Relaxed surfaces of Y6Ge5Te (Cmcm)

Miller indices refer to the conventional cell with roughly a = 4.3 Å, b = 66.6 Å, c = 4.0 Å. A slab's termination, or an adsorbate's site, needn't be the most stable one. Unless it was free, the lattice is the bulk crystal's, which may come from another functional.

A (010) slab (10 Ge, 2 Te and 12 Y atoms), relaxed in r2SCAN:
24
Lattice="4.0277 0 0 0 4.2656 0 0 0 45.9287" pbc="T T F"
Te 3.021 0 7.578
Y 1.007 2.133 8.433
Y 3.021 0 10.778
Ge 1.007 2.133 11.293
Ge 3.021 2.133 13.164
Y 1.007 0 13.717
Y 3.021 2.133 16.128
Ge 1.007 0 16.682
Ge 3.021 0 18.519
Y 1.007 2.133 19.081
Y 3.021 0 21.485
Ge 1.007 2.133 22.049
Ge 3.021 2.133 23.88
Y 1.007 0 24.444
Y 3.021 2.133 26.847
Ge 1.007 0 27.41
Ge 3.021 0 29.246
Y 1.007 2.133 29.801
Y 3.021 0 32.212
Ge 1.007 2.133 32.765
Ge 3.021 2.133 34.636
Y 1.007 0 35.15
Y 3.021 2.133 37.496
Te 1.007 0 38.35

A (151) slab (40 Ge, 8 Te and 48 Y atoms), relaxed in r2SCAN:
96
Lattice="5.8667 0 0 -1.887 34.1222 0 0 0 26.0143" pbc="T T F"
Ge -0.47 11.11 7.764
Ge 1.012 5.501 7.965
Y 2.441 11.555 8.025
Te 2.37 14.653 8.052
Y 3.924 6.113 8.185
Ge 0.629 34.086 8.212
Ge 3.912 9.072 8.448
Y -0.573 13.957 8.383
Y 5.413 0.583 8.454
Ge 2.193 28.54 8.46
Te -0.53 17.52 8.572
Y 0.91 8.448 8.7
Ge 3.82 23.001 8.687
Y -0.78 29.151 8.709
Ge 5.356 3.576 8.78
Y 2.402 2.932 8.92
Y 0.867 23.583 8.961
Ge -0.885 32.169 9.043
Y 2.402 18.05 9.068
Y 2.036 31.507 9.169
Ge 2.397 20.937 9.266
Ge 0.695 26.607 9.257
Y 3.622 25.965 9.406
Y -0.564 20.492 9.608
Y -0.508 11.097 10.741
Ge 2.418 10.666 10.762
Ge 3.982 5.044 10.891
Y 1.064 5.591 10.944
Y 2.456 13.514 11.128
Ge 3.627 33.598 11.136
Y 2.578 0.043 11.194
Y 3.972 7.946 11.442
Te -0.471 14.165 11.365
Ge -0.698 28.055 11.394
Y 2.234 28.611 11.445
Ge 1.043 8.493 11.605
Ge 0.852 22.525 11.649
Y 5.515 2.393 11.687
Y 3.802 23.044 11.666
Ge 2.588 2.947 11.829
Te 2.496 16.79 11.777
Y -0.433 17.493 11.796
Y -0.698 30.963 11.938
Ge 2.236 31.506 12.078
Y 0.854 25.413 12.186
Ge 3.789 25.952 12.325
Y 2.419 19.893 12.362
Ge -0.512 20.318 12.506
Ge -0.366 10.034 13.509
Ge 1.2 4.401 13.689
Y 2.569 10.459 13.652
Y 4.134 4.939 13.829
Ge 0.865 32.968 13.936
Y 3.8 33.511 14.076
Y -0.445 12.86 14.218
Te 2.493 13.562 14.237
Ge 2.4 27.405 14.186
Y 1.187 7.308 14.349
Y -0.527 27.959 14.328
Ge 4.136 7.827 14.366
Ge 3.945 21.859 14.409
Y 2.754 1.742 14.57
Ge 5.687 2.297 14.62
Te -0.407 16.187 14.649
Y 1.017 22.406 14.572
Y 2.41 30.309 14.82
Y 2.532 16.838 14.886
Ge -0.525 30.876 14.878
Y 3.925 24.761 15.071
Ge 1.006 25.308 15.123
Y -0.37 19.255 15.274
Ge 2.57 19.686 15.253
Y -0.314 9.861 16.406
Y 1.367 4.387 16.608
Ge 2.591 9.415 16.748
Ge 4.294 3.745 16.757
Y 1.066 32.967 16.845
Y 2.586 12.303 16.947
Ge 3.987 32.305 16.972
Y 4.121 6.77 17.053
Y 2.587 27.42 17.095
Ge -0.368 26.776 17.234
Y 5.768 1.201 17.305
Ge 1.168 7.352 17.327
Y 4.079 21.904 17.314
Te -0.348 12.832 17.442
Ge 2.796 1.812 17.554
Y -0.306 16.395 17.631
Ge 1.077 21.28 17.566
Y -0.424 29.769 17.561
Y 1.064 24.239 17.829
Ge 2.473 30.388 17.802
Te 2.619 15.699 17.962
Y 2.547 18.797 17.99
Ge 3.977 24.852 18.05
Ge -0.409 19.242 18.25

A (111) slab (40 Ge, 8 Te and 48 Y atoms), relaxed in r2SCAN:
96
Lattice="5.8667 0 0 -1.5507 33.3596 0 0 0 26.4" pbc="T T F"
Ge 1.027 23.276 7.802
Y 3.92 23.921 7.992
Y 0.914 26.235 8.037
Ge 3.898 26.922 7.957
Ge 2.505 0.628 8.168
Y 5.382 1.316 8.305
Ge 5.463 4.301 8.273
Te -0.391 15.052 8.334
Y 2.469 3.61 8.379
Te 2.562 17.9 8.485
Ge 2.635 11.5 8.57
Y -0.323 11.989 8.747
Ge -0.396 21.359 8.734
Y 2.535 14.422 8.78
Y -0.374 18.469 8.906
Y 2.508 20.962 9.109
Ge 2.366 28.582 9.214
Ge -0.571 32.252 9.328
Ge 3.971 5.964 9.536
Y -0.579 29.184 9.463
Y 2.354 31.633 9.531
Ge 1.138 9.585 9.561
Y 1.041 6.576 9.765
Y 4.015 9.033 9.887
Ge 3.924 23.257 10.812
Y 0.992 23.792 10.755
Y 3.933 26.168 10.855
Ge 1.005 26.748 10.91
Ge 5.494 0.608 11.127
Y 2.553 1.196 11.111
Y 5.507 3.558 11.177
Ge 2.585 4.138 11.237
Y 2.607 11.931 11.51
Y -0.308 14.373 11.544
Ge -0.334 11.498 11.581
Te 2.631 15.048 11.699
Y 2.667 18.361 11.694
Te -0.271 17.682 11.785
Y -0.352 20.815 11.926
Ge 2.584 21.253 11.992
Ge -0.361 28.548 12.293
Y 2.574 29.099 12.287
Y -0.347 31.531 12.355
Ge 2.582 32.075 12.397
Ge 1.238 5.959 12.607
Y 4.183 6.49 12.604
Y 1.236 8.933 12.681
Ge 4.17 9.471 12.749
Ge 1.155 23.118 13.651
Y 4.089 23.655 13.719
Y 1.142 26.099 13.796
Ge 4.087 26.63 13.793
Ge 2.743 0.513 14.003
Y 5.672 1.057 14.045
Y 2.751 3.49 14.113
Ge -0.18 4.041 14.107
Ge 2.741 11.336 14.408
Y -0.19 11.774 14.474
Te -0.271 14.906 14.615
Y 2.658 14.227 14.706
Te 2.694 17.54 14.701
Ge -0.207 21.091 14.819
Y -0.234 18.216 14.856
Y 2.718 20.658 14.89
Ge 2.74 28.451 15.163
Y -0.182 29.03 15.223
Y 2.771 31.392 15.289
Ge -0.169 31.98 15.273
Ge 4.32 5.84 15.49
Y 1.392 6.42 15.545
Y 4.333 8.797 15.645
Ge 1.401 9.332 15.588
Y 1.31 23.555 16.513
Y 4.284 26.012 16.635
Ge 4.187 23.003 16.839
Y 2.971 0.955 16.87
Y 0.037 3.404 16.937
Ge 1.354 26.625 16.864
Ge 0.029 0.337 17.072
Ge 2.959 4.006 17.186
Y 2.817 11.626 17.291
Y -0.167 14.12 17.494
Y 2.79 18.166 17.62
Ge -0.146 11.229 17.666
Y -0.219 20.599 17.653
Ge 2.69 21.089 17.83
Te 2.763 14.688 17.915
Y 2.856 28.979 18.021
Te -0.151 17.537 18.066
Ge -0.138 28.288 18.127
Y -0.057 31.273 18.095
Ge 2.82 31.96 18.232
Ge 1.427 5.667 18.443
Y 4.411 6.353 18.363
Y 1.405 8.667 18.408
Ge 4.298 9.312 18.598

A (131) slab (40 Ge, 8 Te and 48 Y atoms), relaxed in r2SCAN:
96
Lattice="5.8667 0 0 1.2145 33.6157 0 0 0 26.6237" pbc="T T F"
Ge 5.278 28.336 7.811
Y 2.29 28.989 8.014
Y 5.206 31.283 8.242
Ge 2.335 31.981 8.197
Ge 2.652 11.045 8.348
Te 5.487 14.592 8.386
Ge 1.058 22.891 8.462
Y 5.564 11.502 8.579
Te 2.581 17.443 8.73
Y 3.972 23.483 8.688
Y 2.546 13.932 8.771
Ge 3.786 26.492 8.768
Ge 4.136 5.446 8.947
Y 6.708 25.87 8.974
Y 1.184 6.092 9.111
Ge 1.173 9.051 9.145
Y 5.513 17.996 9.18
Ge 5.507 20.878 9.177
Y 4.033 8.455 9.465
Y 2.545 20.471 9.563
Ge 6.693 33.554 9.559
Y 2.536 0.525 9.861
Ge 2.601 3.599 9.937
Y 5.524 2.988 10.098
Ge 2.365 28.1 10.783
Y 5.291 28.668 10.795
Y 2.38 31.017 11.033
Ge 5.323 31.6 11.132
Y 2.603 11.244 11.318
Ge 5.531 10.816 11.375
Y 1.033 23.168 11.435
Y 5.564 13.68 11.539
Ge 3.949 22.652 11.456
Te 2.636 14.342 11.731
Y 3.937 25.563 11.788
Ge 1.245 5.222 11.891
Y 4.194 5.773 11.91
Ge 1.003 26.114 11.885
Te 5.601 16.973 11.986
Y 2.672 17.665 11.957
Y 1.221 8.161 12.239
Ge 4.159 8.711 12.357
Y 5.519 20.098 12.353
Ge 2.588 20.527 12.463
Ge 3.979 33.298 12.631
Y 5.703 0.217 12.666
Y 2.791 2.646 12.911
Ge 5.728 3.19 12.99
Ge 5.464 27.747 13.634
Y 2.534 28.291 13.713
Y 5.488 30.72 13.957
Ge 2.56 31.255 13.992
Ge 2.737 10.41 14.161
Y 5.672 10.839 14.271
Ge 1.166 22.226 14.267
Y 4.104 22.776 14.385
Te 5.59 13.964 14.638
Ge 4.322 4.823 14.739
Y 2.653 13.272 14.667
Y 1.131 25.164 14.714
Ge 4.079 25.715 14.732
Y 1.388 5.374 14.836
Te 2.689 16.595 14.893
Y 5.628 17.256 15.085
Y 4.292 7.769 15.188
Ge 1.375 8.285 15.168
Ge 5.661 20.12 15.249
Y 2.721 19.693 15.305
Ge 1.217 32.953 15.491
Y 4.159 33.536 15.59
Y 5.901 2.269 15.828
Ge 2.96 2.837 15.841
Y 5.667 27.949 16.525
Ge 2.724 27.338 16.687
Y 2.789 30.412 16.763
Y 2.78 10.466 17.061
Ge 5.713 30.998 17.065
Y 1.292 22.482 17.159
Ge 5.685 10.059 17.447
Y 5.679 12.941 17.444
Ge 4.152 21.886 17.479
Y 4.141 24.845 17.513
Y 4.483 5.066 17.65
Ge 1.189 25.491 17.677
Ge 1.539 4.445 17.855
Y 1.352 7.454 17.936
Te 2.744 13.494 17.893
Y 2.779 17.005 17.853
Y 5.627 19.435 18.044
Ge 4.267 8.046 18.162
Te 5.705 16.345 18.238
Ge 2.673 19.892 18.275
Ge 4.204 32.571 18.427
Y 1.334 33.27 18.382
Y 3.035 1.948 18.61
Ge 5.913 2.601 18.812

A (111) slab (40 Ge, 8 Te and 48 Y atoms), relaxed in r2SCAN:
96
Lattice="5.8667 0 0 -1.5507 33.3596 0 0 0 26.8843" pbc="T T F"
Te -0.562 18.322 7.088
Y 2.357 19.008 7.589
Ge 2.461 21.841 7.707
Y -0.501 21.293 7.827
Ge -0.585 28.874 8.097
Y 2.291 29.548 8.265
Ge 2.328 32.525 8.332
Y -0.661 31.832 8.402
Ge 0.943 6.182 8.782
Y 3.824 6.852 8.926
Ge 0.961 23.56 8.925
Ge 3.919 9.816 8.988
Y 0.946 9.151 9.11
Ge 3.793 27.113 9.222
Y 3.838 24.061 9.298
Y 0.864 26.491 9.386
Ge 2.356 0.775 9.658
Y 5.279 1.367 9.917
Ge 5.282 4.414 9.887
Y 2.339 3.795 10.074
Ge 2.487 11.589 10.158
Te -0.432 15.025 10.2
Y -0.463 18.51 10.316
Te 2.474 17.778 10.357
Y -0.472 11.976 10.535
Y 2.499 14.443 10.608
Y 2.441 20.967 10.575
Ge -0.499 21.385 10.687
Ge 2.421 28.748 11.063
Y -0.525 29.331 11.062
Y 2.383 31.679 11.212
Ge -0.542 32.258 11.28
Ge 3.923 6.077 11.737
Y 0.984 6.654 11.741
Y 3.908 9.021 11.877
Ge 0.974 9.553 11.984
Ge 4.002 23.275 12.077
Y 1.068 23.839 12.051
Y 4.021 26.275 12.215
Ge 1.076 26.808 12.27
Ge 5.513 0.65 12.729
Y 2.582 1.192 12.743
Y 5.498 3.611 12.895
Ge 2.562 4.159 12.954
Te -0.396 17.689 13.335
Ge -0.368 11.445 13.375
Y 2.561 11.887 13.358
Y -0.307 14.362 13.392
Te 2.62 15.028 13.549
Y 2.531 18.354 13.492
Y -0.337 20.83 13.526
Ge 2.592 21.272 13.509
Ge -0.338 28.558 13.93
Y 2.592 29.106 13.989
Y -0.359 31.524 14.141
Ge 2.577 32.067 14.155
Ge 1.147 5.909 14.615
Y 4.069 6.442 14.669
Y 1.155 8.878 14.833
Ge 4.088 9.442 14.808
Ge 1.249 23.164 14.9
Y 4.182 23.696 15.008
Y 1.239 26.063 15.143
Ge 4.167 26.64 15.147
Ge 2.766 0.459 15.604
Y 5.707 1.038 15.673
Y 2.748 3.386 15.822
Ge 5.669 3.969 15.821
Ge 2.722 11.332 16.197
Y -0.218 11.75 16.309
Y -0.276 18.274 16.276
Y 2.695 20.741 16.35
Te -0.251 14.939 16.527
Y 2.687 14.207 16.568
Te 2.655 17.692 16.685
Ge -0.263 21.128 16.726
Y -0.116 28.922 16.81
Ge 2.808 28.303 16.997
Y 2.811 31.35 16.967
Ge -0.133 31.942 17.226
Y 1.36 6.225 17.498
Y 4.252 8.655 17.586
Ge 4.297 5.604 17.663
Y 1.277 23.566 17.774
Ge 4.17 22.901 17.896
Ge 1.262 9.157 17.96
Y 4.266 25.865 17.958
Ge 1.28 26.535 18.102
Y 2.885 0.885 18.482
Ge 5.762 0.192 18.552
Y -0.067 3.169 18.62
Ge 2.808 3.843 18.787
Y 2.724 11.424 19.057
Ge -0.238 10.876 19.177
Y -0.133 13.709 19.295
Te 2.786 14.395 19.796

A (021) slab (30 Ge, 6 Te and 36 Y atoms), relaxed in r2SCAN:
72
Lattice="4.2656 0 0 2.1328 33.57 0 0 0 28.7948" pbc="T T F"
Y 2.133 18.588 7.452
Ge 2.133 21.351 7.889
Y 4.266 23.393 8.295
Ge 4.266 26.486 8.6
Te 4.266 17.103 9.046
Y 2.133 28.561 8.963
Ge 2.133 31.73 9.309
Y 2.133 0.243 9.672
Y 4.266 20.189 9.815
Ge 2.133 3.434 10.027
Ge 2.133 22.526 10.115
Y 4.266 5.508 10.366
Y 2.133 25.419 10.511
Ge 4.266 8.634 10.767
Ge 4.266 27.719 10.816
Y 2.133 10.642 10.904
Te 2.133 13.704 10.944
Y 4.266 30.659 11.21
Y 2.133 17.177 11.302
Ge 2.133 32.98 11.524
Y 4.266 2.366 11.921
Ge 2.133 20.104 11.876
Ge 2.133 4.702 12.243
Y 4.266 22.644 12.214
Ge 4.266 25.567 12.593
Y 2.133 7.663 12.665
Ge 4.266 10.157 12.886
Y 2.133 27.968 12.908
Y 4.266 13.138 13.063
Ge 2.133 30.869 13.306
Te 4.266 16.343 13.431
Y 4.266 33.261 13.616
Y 4.266 19.402 13.766
Ge 2.133 2.603 14.016
Ge 2.133 21.741 14.054
Y 4.266 5.007 14.341
Y 2.133 24.697 14.454
Ge 4.266 7.963 14.741
Ge 4.266 27.102 14.779
Y 2.133 10.302 15.029
Y 4.266 30.013 15.179
Te 2.133 13.361 15.364
Ge 2.133 32.405 15.488
Y 2.133 16.566 15.732
Y 4.266 1.736 15.886
Ge 2.133 19.547 15.909
Y 4.266 22.041 16.13
Ge 2.133 4.137 16.202
Y 2.133 7.06 16.581
Ge 4.266 25.002 16.552
Ge 4.266 9.6 16.918
Y 2.133 27.338 16.874
Ge 2.133 30.294 17.27
Y 4.266 12.527 17.492
Y 4.266 32.615 17.585
Te 4.266 16 17.851
Y 4.266 19.062 17.891
Ge 2.133 1.985 17.978
Ge 2.133 21.07 18.028
Y 4.266 4.285 18.283
Y 2.133 24.196 18.429
Ge 4.266 7.178 18.679
Ge 4.266 26.27 18.768
Y 2.133 9.515 18.98
Y 4.266 29.461 19.122
Ge 2.133 31.544 19.486
Te 2.133 12.601 19.749
Y 4.266 1.143 19.832
Ge 2.133 3.218 20.195
Y 2.133 6.311 20.5
Ge 4.266 8.353 20.906
Y 4.266 11.116 21.343

A (021) slab (50 Ge, 10 Te and 60 Y atoms), relaxed in r2SCAN:
120
Lattice="4.2656 0 0 2.1328 33.57 0 0 0 36.792" pbc="T T F"
Y 2.133 18.756 7.367
Ge 2.133 21.493 7.91
Y 4.266 23.495 8.354
Ge 4.266 26.544 8.709
Te 4.266 17.212 8.891
Y 2.133 28.61 9.056
Ge 2.133 31.756 9.41
Y 2.133 0.263 9.748
Y 4.266 20.278 9.788
Ge 2.133 3.406 10.106
Ge 2.133 22.604 10.178
Y 4.266 5.474 10.415
Y 2.133 25.477 10.618
Ge 4.266 8.541 10.722
Te 2.133 13.622 10.69
Y 2.133 10.547 10.784
Ge 4.266 27.8 10.912
Y 2.133 17.303 11.139
Y 4.266 30.7 11.313
Ge 2.133 33.026 11.613
Ge 2.133 20.172 11.847
Y 4.266 2.374 12.02
Ge 2.133 4.706 12.3
Y 4.266 22.681 12.267
Y 2.133 7.65 12.671
Ge 4.266 25.601 12.685
Ge 4.266 10.134 12.77
Y 4.266 13.084 12.795
Y 2.133 28.013 13.009
Te 4.266 16.346 13.183
Ge 2.133 30.923 13.389
Y 4.266 19.411 13.721
Y 4.266 33.316 13.703
Ge 2.133 2.652 14.091
Ge 2.133 21.729 14.121
Y 4.266 5.048 14.379
Y 2.133 24.733 14.529
Ge 4.266 7.948 14.741
Y 2.133 10.316 14.913
Ge 4.266 27.126 14.875
Te 2.133 13.403 15.053
Y 4.266 30.086 15.257
Y 2.133 16.68 15.41
Ge 2.133 32.47 15.581
Ge 2.133 19.559 15.838
Y 4.266 1.851 15.966
Y 4.266 22.034 16.174
Ge 2.133 4.234 16.282
Y 2.133 7.19 16.638
Ge 4.266 25.044 16.585
Ge 4.266 9.648 16.872
Y 2.133 27.424 16.913
Y 4.266 12.528 17.126
Ge 2.133 30.41 17.3
Te 4.266 15.814 17.463
Y 4.266 32.779 17.62
Y 4.266 18.884 17.847
Ge 2.133 2.191 18.01
Ge 2.133 21.246 18.077
Y 4.266 4.55 18.329
Y 2.133 24.187 18.463
Ge 4.266 7.491 18.715
Ge 4.266 26.546 18.782
Y 2.133 9.853 18.945
Y 4.266 29.529 19.172
Te 2.133 12.924 19.329
Ge 2.133 31.898 19.492
Y 2.133 16.209 19.666
Y 4.266 1.313 19.879
Ge 2.133 19.09 19.92
Ge 2.133 3.693 20.207
Y 4.266 21.548 20.154
Ge 4.266 24.504 20.51
Y 2.133 6.704 20.618
Y 2.133 26.887 20.826
Ge 4.266 9.178 20.954
Ge 2.133 29.837 21.211
Y 4.266 12.057 21.382
Y 4.266 32.222 21.535
Te 4.266 15.334 21.739
Ge 2.133 1.612 21.917
Y 4.266 18.422 21.879
Ge 2.133 20.789 22.051
Y 4.266 4.005 22.263
Y 2.133 23.69 22.413
Ge 4.266 7.008 22.671
Ge 4.266 26.085 22.701
Y 2.133 9.327 23.071
Y 4.266 28.992 23.089
Ge 2.133 31.385 23.403
Te 2.133 12.392 23.609
Y 4.266 0.725 23.783
Y 2.133 15.653 23.997
Ge 2.133 18.604 24.022
Ge 2.133 3.137 24.107
Y 4.266 21.087 24.121
Y 2.133 6.056 24.525
Ge 4.266 24.031 24.492
Y 2.133 26.363 24.772
Ge 4.266 8.566 24.946
Ge 2.133 29.281 25.179
Y 4.266 31.608 25.479
Y 4.266 11.434 25.653
Ge 2.133 0.938 25.88
Y 4.266 18.19 26.008
Te 4.266 15.116 26.102
Ge 2.133 20.197 26.07
Y 4.266 3.26 26.174
Y 2.133 23.264 26.377
Ge 4.266 6.134 26.614
Ge 4.266 25.331 26.686
Y 2.133 8.459 27.004
Y 4.266 28.474 27.044
Ge 2.133 30.551 27.382
Y 4.266 0.128 27.736
Te 2.133 11.525 27.902
Ge 2.133 2.193 28.083
Y 2.133 5.243 28.438
Ge 4.266 7.245 28.882
Y 4.266 9.982 29.425

A (001) slab (30 Ge, 6 Te and 36 Y atoms), relaxed in r2SCAN:
72
Lattice="4.2656 0 0 2.1328 33.3275 0 0 0 25.3693" pbc="T T F"
Te 4.266 18.327 7.176
Y 4.266 21.375 7.538
Ge 4.266 0.602 7.629
Ge 2.133 5.945 7.589
Ge 4.266 11.27 7.603
Y 4.266 14.142 7.588
Y 4.266 3.832 7.682
Y 2.133 9.134 7.698
Ge 2.133 23.387 7.699
Y 2.133 26.514 7.734
Ge 4.266 28.611 7.679
Y 4.266 31.82 7.728
Y 2.133 18.623 9.315
Te 2.133 15.228 9.453
Y 2.133 1.432 9.648
Ge 2.133 4.419 9.627
Y 4.266 6.761 9.611
Ge 4.266 9.705 9.61
Ge 2.133 21.569 9.566
Y 2.133 12.067 9.673
Y 4.266 24.066 9.719
Ge 4.266 27.059 9.706
Y 2.133 29.417 9.699
Ge 2.133 32.409 9.673
Te 4.266 18.01 11.54
Y 4.266 14.672 11.641
Ge 4.266 0.922 11.696
Y 4.266 3.857 11.66
Ge 2.133 6.281 11.658
Y 2.133 9.23 11.68
Ge 4.266 11.746 11.729
Y 4.266 21.121 11.675
Ge 2.133 23.483 11.733
Y 2.133 26.461 11.742
Ge 4.266 28.887 11.74
Y 4.266 31.829 11.704
Ge 2.133 4.44 13.629
Y 4.266 6.867 13.627
Ge 4.266 9.844 13.636
Ge 2.133 21.582 13.641
Y 2.133 1.498 13.666
Y 2.133 12.206 13.694
Y 2.133 18.655 13.729
Y 4.266 24.098 13.689
Ge 4.266 27.046 13.711
Y 2.133 29.47 13.71
Ge 2.133 32.406 13.673
Te 2.133 15.317 13.829
Ge 4.266 0.918 15.696
Y 4.266 3.91 15.67
Ge 2.133 6.269 15.663
Y 2.133 9.262 15.65
Y 4.266 21.26 15.696
Ge 4.266 28.909 15.742
Y 4.266 31.896 15.721
Ge 4.266 11.758 15.803
Ge 2.133 23.623 15.759
Y 2.133 26.567 15.758
Te 4.266 18.1 15.916
Y 4.266 14.705 16.054
Y 2.133 1.508 17.641
Y 4.266 6.814 17.635
Ge 2.133 4.717 17.69
Ge 4.266 9.941 17.67
Y 4.266 24.194 17.671
Y 2.133 29.496 17.687
Ge 2.133 32.726 17.74
Y 2.133 11.952 17.832
Y 2.133 19.186 17.781
Ge 2.133 22.058 17.767
Ge 4.266 27.382 17.78
Te 2.133 15 18.193
